Relaxed surfaces of Hf3GaO (Cmcm)

Miller indices refer to the conventional cell with roughly a = 3.4 Å, b = 11.1 Å, c = 8.6 Å. A slab's termination, or an adsorbate's site, needn't be the most stable one. Unless it was free, the lattice is the bulk crystal's, which may come from another functional.

A (130) slab (10 Ga, 30 Hf and 10 O atoms), relaxed in PBEsol:
50
Lattice="7.4816 0 0 0 8.5699 0 0 0 26.1039" pbc="T T F"
Ga 2.067 6.427 7.342
Hf 4.707 6.427 7.898
O 5.154 0.016 8.04
O 5.154 4.269 8.04
Hf 7.329 4.771 7.958
Hf 7.329 8.083 7.958
Ga 0.777 2.142 8.119
Hf 2.98 0.459 8.394
Hf 2.98 3.826 8.394
Hf 5.56 2.142 8.579
Hf 2.512 6.427 10.142
Ga 7.258 6.427 10.083
Hf 5.14 4.698 10.367
Hf 5.14 8.157 10.367
O 2.902 0.024 10.566
O 2.902 4.261 10.566
Hf 0.687 0.484 10.673
Hf 0.687 3.801 10.673
Hf 3.369 2.142 10.962
Ga 6.077 2.142 11.204
Ga 5.018 6.427 12.473
Hf 0.259 6.427 12.736
Hf 2.877 4.719 12.795
Hf 2.877 8.136 12.795
O 0.655 0 13.052
O 0.655 4.285 13.052
Hf 5.914 0.434 13.309
Hf 5.914 3.851 13.309
Hf 1.051 2.142 13.368
Ga 3.773 2.142 13.63
Ga 2.715 6.427 14.9
Hf 5.422 6.427 15.142
Hf 0.623 4.769 15.431
Hf 0.623 8.085 15.431
O 5.889 4.309 15.538
O 5.889 8.546 15.538
Hf 3.652 0.413 15.737
Hf 3.652 3.872 15.737
Ga 1.533 2.142 16.021
Hf 6.279 2.142 15.962
Hf 3.231 6.427 17.525
Hf 5.812 4.744 17.71
Hf 5.812 8.111 17.71
Ga 0.533 6.427 17.985
Hf 1.462 0.486 18.146
Hf 1.462 3.799 18.146
O 3.637 4.301 18.064
O 3.637 8.554 18.064
Hf 4.084 2.142 18.206
Ga 6.724 2.142 18.762

A (010) slab (12 Ga, 36 Hf and 12 O atoms), relaxed in PBEsol:
60
Lattice="6.738 0 0 0 8.5699 0 0 0 31.551" pbc="T T F"
O -0.001 4.381 7.761
O -0.001 8.474 7.761
Hf 6.734 6.427 8.061
Hf 3.373 6.427 8.376
Hf 1.633 0.36 8.931
Hf 5.105 0.362 8.933
Hf 1.633 3.925 8.931
Hf 5.105 3.923 8.933
Ga 0.003 2.142 10.308
Ga 3.366 2.142 10.272
Ga 1.574 6.427 10.31
Ga 5.165 6.427 10.315
Hf 3.369 4.737 11.491
Hf 3.369 8.118 11.491
Hf 0.002 4.646 11.591
Hf 0.002 8.209 11.591
Hf 1.703 2.142 12.462
Hf 5.034 2.142 12.454
O 1.712 0.002 13.021
O 5.026 0.006 13.019
O 1.712 4.283 13.021
O 5.026 4.279 13.019
Hf 1.684 6.427 13.564
Hf 5.055 6.427 13.561
Hf 3.372 0.435 14.5
Hf 6.734 0.436 14.506
Hf 6.734 3.849 14.506
Hf 3.372 3.85 14.5
Ga 3.373 6.427 15.708
Ga 6.735 6.427 15.716
Ga 1.688 2.142 15.835
Ga 5.049 2.142 15.843
Hf 1.688 4.72 17.045
Hf 1.688 8.134 17.045
Hf 5.051 4.72 17.051
Hf 5.051 8.135 17.051
Hf 0 2.142 17.987
Hf 3.368 2.142 17.99
O 3.397 4.291 18.532
O 6.71 4.287 18.53
O 3.397 8.564 18.532
O 6.71 8.568 18.53
Hf 3.388 6.427 19.097
Hf 6.72 6.427 19.089
Hf 1.683 0.361 19.96
Hf 1.683 3.924 19.96
Hf 5.054 0.452 20.06
Hf 5.054 3.833 20.06
Ga 0.111 2.142 21.241
Ga 3.258 2.142 21.236
Ga 1.682 6.427 21.243
Ga 5.056 6.427 21.279
Hf 0.052 4.645 22.62
Hf 3.318 4.646 22.618
Hf 0.052 8.21 22.62
Hf 3.318 8.208 22.618
Hf 5.05 2.142 23.175
Hf 1.688 2.142 23.49
O 1.685 0.096 23.79
O 1.685 4.189 23.79

A (131) slab (10 Ga, 30 Hf and 10 O atoms), relaxed in PBEsol with the first 20 atoms held:
50
Lattice="7.4816 0 0 2.2756 8.9228 0 0 0 26.3182" pbc="T T F"
Hf 7.438 7.188 10.956
O 5.206 7.539 11.308
Hf 2.974 7.891 11.66
Hf 3.348 0.568 12.272
Hf 5.162 3.217 12.392
Ga 6.061 0.512 12.465
O 2.93 2.732 12.501
Ga 7.281 4.952 12.538
Hf 0.699 2.247 12.61
Hf 2.513 4.896 12.73
Hf 5.162 6.496 13.343
O 2.93 6.848 13.694
Hf 8.18 7.199 14.046
Hf 3.348 8.799 14.658
Hf 2.887 2.526 14.778
O 0.655 2.04 14.887
Ga 5.006 4.261 14.924
Ga 6.061 8.743 14.851
Hf 5.905 1.555 14.997
Hf 7.719 4.205 15.116
Ga 3.313 2.003 7.516
O 7.543 4.124 7.64
Ga 4.449 6.415 7.573
Hf 2.26 4.602 7.737
Hf 0.585 2.006 7.755
Hf 5.319 3.734 7.976
Hf 7.097 6.205 8.116
Hf 2.246 7.838 8.576
O 7.482 8.152 8.895
Hf 5.264 8.621 9.202
Hf 5.641 1.191 9.726
Hf 7.432 3.868 10.052
Ga 0.892 1.157 10.171
Hf 3 2.926 10.158
O 5.213 3.416 10.154
Ga 2.061 5.648 10.178
Hf 4.789 5.622 10.315
Hf 2.898 5.741 15.848
O 8.159 6.15 16.058
Hf 5.869 6.551 16.48
Hf 8.566 8.119 16.957
Hf 0.572 1.892 17.097
Hf 3.693 0.873 17.299
O 5.879 1.29 17.35
Hf 5.487 3.448 17.364
Ga 3.736 8.157 17.378
Ga 2.757 3.441 17.752
Hf 7.977 5.087 17.957
O 5.857 5.281 18.408
Hf 3.857 5.779 18.594

A (001) slab (4 Ga, 12 Hf and 4 O atoms), relaxed in PBEsol with the first 10 atoms held:
20
Lattice="3.369 0 0 1.6845 5.517 0 0 0 30.4329" pbc="T T F"
Hf 3.369 4.033 11.785
O 0 0 12.221
Hf 1.684 1.484 12.656
Ga 3.369 2.814 14.363
Hf 1.684 4.951 14.363
Hf 1.684 1.484 16.07
O 0 0 16.505
Hf 3.369 4.033 16.941
Hf 3.369 0.566 18.648
Ga 1.684 2.703 18.648
Hf 1.684 1.455 7.633
O 1.684 5.492 7.806
Hf 3.369 4.027 8.299
Hf 3.369 0.535 10.049
Ga 1.684 2.725 10.075
Hf 3.369 4.035 20.371
O 3.369 0.01 20.76
Hf 1.684 1.504 21.246
Hf 1.684 4.861 22.825
Ga 3.369 2.66 23.133
